Relaxed structures from a DFT study of a vacancy of Si next to interstitial H in SiGe (F-43m); an ordered alloy

They can include metastable forms, forms that only their symmetry keeps from distorting, and reference structures, such as a clean host or a free molecule. Many lattices were held, and may come from another functional. Learned potentials proposed many of the starting structures, and made any amorphous part.

A supercell with the defect (32 Ge, 1 H and 31 Si atoms, net moment 1 μB), relaxed in r2SCAN:
64
Lattice="-0.0001 0 -11.0936 11.0935 0 0.0001 0 -11.0935 0" pbc="T T T"
Ge 2.777 -2.784 -11.09
Ge 8.326 -2.776 -11.092
Ge 5.562 -0.009 -11.079
Si 1.386 -9.704 -9.708
Si 6.936 -9.708 -9.705
Si 4.155 -6.932 -9.709
Si 9.707 -6.929 -9.712
Si 1.398 -4.16 -9.706
Si 6.937 -4.159 -9.705
Si 4.165 -1.394 -9.708
Si 9.714 -1.378 -9.706
Ge 2.787 -11.09 -8.329
Ge 0.004 -8.306 -8.328
Ge 5.545 -8.313 -8.322
Ge 2.772 -5.547 -8.318
Ge 8.324 -5.541 -8.317
Ge 5.549 -2.776 -8.315
Ge 11.09 -2.759 -8.308
Ge 8.32 -0.003 -8.321
Si 4.145 -9.695 -6.924
Si 9.701 -9.68 -6.94
Si 1.398 -6.942 -6.926
Si 6.93 -6.929 -6.934
Si 4.155 -4.159 -6.929
Si 9.719 -4.157 -6.922
Si 6.935 -1.378 -6.927
Si 1.41 -1.339 -6.899
Ge 11.091 -11.014 -5.55
Ge 8.334 -2.759 -5.551
Ge 5.541 -11.087 -5.545
Ge 2.675 -8.4 -5.532
Ge 8.314 -8.306 -5.544
Ge 0.004 -5.556 -5.543
Ge 5.529 -5.563 -5.548
Ge 2.778 -2.768 -5.534
Si 6.934 -9.704 -4.161
Si 4.11 -6.985 -4.17
Si 1.387 -4.163 -4.161
Si 4.176 -1.394 -4.152
Si 9.716 -6.942 -4.149
Si 6.935 -4.16 -4.15
Si 9.743 -1.339 -4.138
H 1.962 -10.221 -3.588
Ge 0.017 -8.401 -2.874
Ge 8.312 -11.09 -2.761
Ge 5.539 -8.324 -2.775
Ge 2.769 -5.564 -2.779
Ge 8.323 -5.547 -2.775
Ge 0.014 -2.768 -2.77
Ge 5.552 -2.784 -2.77
Ge 2.835 -0.047 -2.713
Si 4.184 -9.715 -1.364
Si 9.717 -9.695 -1.403
Si 1.378 -6.985 -1.438
Si 6.933 -6.932 -1.393
Si 4.157 -4.17 -1.39
Si 9.712 -4.159 -1.393
Si 1.396 -1.394 -1.371
Si 6.934 -1.394 -1.383
Ge 0.002 -11.087 -0.007
Ge 2.773 -8.324 -0.009
Ge 8.319 -8.313 -0.002
Ge 0 -5.563 -0.019
Ge 5.547 -5.548 -0.001

A supercell with the defect (32 Ge, 1 H and 31 Si atoms, net moment 1 μB), relaxed in HSE06:
64
Lattice="-0.0001 0 -11.0936 11.0935 0 0.0001 0 -11.0935 0" pbc="T T T"
Ge 2.78 -2.787 -11.088
Ge 8.328 -2.776 -11.09
Ge 5.564 -0.01 -11.077
Si 1.386 -9.704 -9.709
Si 6.937 -9.707 -9.704
Si 4.154 -6.932 -9.71
Si 9.705 -6.927 -9.715
Si 1.397 -4.16 -9.706
Si 6.935 -4.159 -9.706
Si 4.166 -1.395 -9.707
Si 9.714 -1.377 -9.705
Ge 2.789 -11.089 -8.33
Ge 0.004 -8.303 -8.331
Ge 5.545 -8.313 -8.322
Ge 2.774 -5.547 -8.318
Ge 8.324 -5.54 -8.317
Ge 5.551 -2.776 -8.313
Ge 11.092 -2.756 -8.305
Ge 8.321 -0.003 -8.32
Si 4.146 -9.698 -6.926
Si 9.696 -9.67 -6.944
Si 1.394 -6.938 -6.93
Si 6.927 -6.926 -6.936
Si 4.155 -4.158 -6.93
Si 9.718 -4.154 -6.923
Si 6.936 -1.377 -6.927
Si 1.415 -1.336 -6.897
Ge 11.086 -11.008 -5.555
Ge 5.542 -11.089 -5.544
Ge 2.669 -8.403 -5.538
Ge 8.31 -8.303 -5.543
Ge 0.003 -5.555 -5.544
Ge 5.527 -5.563 -5.546
Ge 2.779 -2.769 -5.531
Ge 8.336 -2.756 -5.549
Si 6.932 -9.704 -4.162
Si 4.106 -6.988 -4.171
Si 9.711 -6.938 -4.153
Si 1.386 -4.164 -4.161
Si 6.936 -4.16 -4.15
Si 4.18 -1.397 -4.15
Si 9.744 -1.337 -4.133
H 1.965 -10.228 -3.584
Ge 0.011 -8.403 -2.879
Ge 8.311 -11.089 -2.759
Ge 5.539 -8.324 -2.775
Ge 2.769 -5.565 -2.779
Ge 8.323 -5.547 -2.773
Ge 0.016 -2.769 -2.768
Ge 5.554 -2.787 -2.767
Ge 2.84 -0.051 -2.708
Si 4.187 -9.715 -1.361
Si 9.716 -9.697 -1.402
Si 1.378 -6.988 -1.442
Si 6.931 -6.932 -1.394
Si 4.157 -4.172 -1.39
Si 9.712 -4.158 -1.393
Si 1.398 -1.397 -1.368
Si 6.934 -1.395 -1.382
Ge 0.003 -11.089 -0.006
Ge 2.773 -8.325 -0.009
Ge 8.32 -8.313 -0.003
Ge 0.002 -5.564 -0.021
Ge 5.548 -5.55 0

A supercell with the defect (32 Ge, 1 H and 31 Si atoms, net moment 1 μB), relaxed in PBEsol:
64
Lattice="-0.0001 0 -11.0936 11.0935 0 0.0001 0 -11.0935 0" pbc="T T T"
Ge 8.326 -2.775 -11.092
Ge 5.558 -0.006 -11.083
Si 1.386 -9.703 -9.707
Si 6.937 -9.709 -9.704
Si 4.155 -6.933 -9.708
Si 9.71 -6.931 -9.709
Si 1.402 -4.16 -9.704
Si 6.938 -4.16 -9.703
Si 4.165 -1.393 -9.709
Si 9.716 -1.377 -9.706
Ge 2.788 -11.089 -8.328
Ge 0.008 -8.305 -8.321
Ge 5.543 -8.312 -8.318
Ge 2.773 -5.553 -8.313
Ge 8.325 -5.541 -8.316
Ge 5.549 -2.775 -8.315
Ge 11.089 -2.758 -8.306
Ge 8.322 -0.005 -8.319
Si 4.132 -9.687 -6.914
Si 9.707 -9.684 -6.933
Si 1.411 -6.954 -6.911
Si 6.932 -6.931 -6.931
Si 4.156 -4.16 -6.928
Si 9.723 -4.159 -6.919
Si 6.935 -1.377 -6.925
Si 1.41 -1.334 -6.893
Ge 8.336 -2.758 -5.552
Ge 5.537 -11.084 -5.548
Ge 0.026 -10.985 -5.522
Ge 2.622 -8.449 -5.479
Ge 8.32 -8.305 -5.54
Ge 0.006 -5.563 -5.541
Ge 5.528 -5.565 -5.547
Ge 2.777 -2.769 -5.535
Si 6.934 -9.703 -4.162
Si 4.1 -6.992 -4.177
Si 1.387 -4.165 -4.161
Si 4.171 -1.388 -4.154
Si 9.73 -6.954 -4.136
Si 6.937 -4.16 -4.146
Si 9.749 -1.334 -4.138
H 1.932 -10.18 -3.617
Ge 0.07 -8.451 -2.929
Ge 8.313 -11.089 -2.76
Ge 5.536 -8.321 -2.778
Ge 2.769 -5.566 -2.779
Ge 8.328 -5.553 -2.775
Ge 0.013 -2.769 -2.771
Ge 5.548 -2.781 -2.772
Ge 2.815 -0.029 -2.733
Si 4.177 -9.713 -1.371
Si 9.728 -9.686 -1.417
Si 1.371 -6.993 -1.448
Si 6.933 -6.933 -1.392
Si 4.158 -4.169 -1.39
Si 9.713 -4.16 -1.391
Si 1.394 -1.388 -1.376
Si 6.932 -1.393 -1.382
Ge -0.001 -11.083 -0.011
Ge 2.769 -8.321 -0.012
Ge 8.324 -8.312 -0.005
Ge 0.001 -5.565 -0.02
Ge 5.547 -5.548 -0.001
Ge 2.776 -2.781 0.001

A supercell with the defect (32 Ge, 1 H and 31 Si atoms, net moment 1 μB), relaxed in RPBE:
64
Lattice="-0.0001 0 -11.0936 11.0935 0 0.0001 0 -11.0935 0" pbc="T T T"
Ge 2.776 -2.785 -11.091
Ge 8.327 -2.775 -11.091
Ge 5.561 -0.007 -11.08
Si 1.385 -9.703 -9.707
Si 6.94 -9.708 -9.701
Si 4.154 -6.933 -9.71
Si 9.709 -6.928 -9.711
Si 1.399 -4.162 -9.702
Si 6.937 -4.159 -9.704
Si 4.165 -1.394 -9.707
Si 9.717 -1.376 -9.706
Ge 2.787 -11.089 -8.328
Ge 0.006 -8.303 -8.324
Ge 5.54 -8.312 -8.317
Ge 2.773 -5.553 -8.312
Ge 8.325 -5.539 -8.317
Ge 5.55 -2.775 -8.314
Ge 11.092 -2.752 -8.301
Ge 8.327 -0.004 -8.315
Si 4.127 -9.686 -6.911
Si 9.711 -9.68 -6.93
Si 1.409 -6.954 -6.911
Si 6.93 -6.928 -6.933
Si 4.155 -4.159 -6.928
Si 9.722 -4.156 -6.919
Si 6.935 -1.376 -6.924
Si 1.406 -1.322 -6.884
Ge 5.537 -11.082 -5.549
Ge 0.046 -10.951 -5.5
Ge 2.604 -8.462 -5.475
Ge 8.317 -8.302 -5.542
Ge 0.004 -5.561 -5.544
Ge 5.523 -5.567 -5.546
Ge 2.775 -2.766 -5.535
Ge 8.34 -2.752 -5.549
Si 6.934 -9.703 -4.162
Si 4.092 -6.999 -4.181
Si 1.386 -4.164 -4.162
Si 4.176 -1.392 -4.154
Si 9.73 -6.955 -4.139
Si 6.939 -4.162 -4.149
Si 9.756 -1.323 -4.141
H 1.942 -10.202 -3.609
Ge 0.073 -8.465 -2.947
Ge 8.313 -11.089 -2.76
Ge 5.535 -8.32 -2.78
Ge 2.767 -5.569 -2.781
Ge 8.33 -5.554 -2.774
Ge 0.012 -2.766 -2.773
Ge 5.551 -2.785 -2.771
Ge 2.823 -0.037 -2.726
Si 1.367 -7 -1.458
Si 4.181 -9.711 -1.367
Si 9.73 -9.685 -1.421
Si 6.932 -6.933 -1.394
Si 4.156 -4.173 -1.391
Si 9.714 -4.159 -1.392
Si 1.393 -1.391 -1.373
Si 6.934 -1.395 -1.382
Ge 11.092 -11.082 -0.011
Ge 2.767 -8.32 -0.013
Ge 8.324 -8.312 -0.008
Ge 0.002 -5.568 -0.026
Ge 5.547 -5.548 -0.001
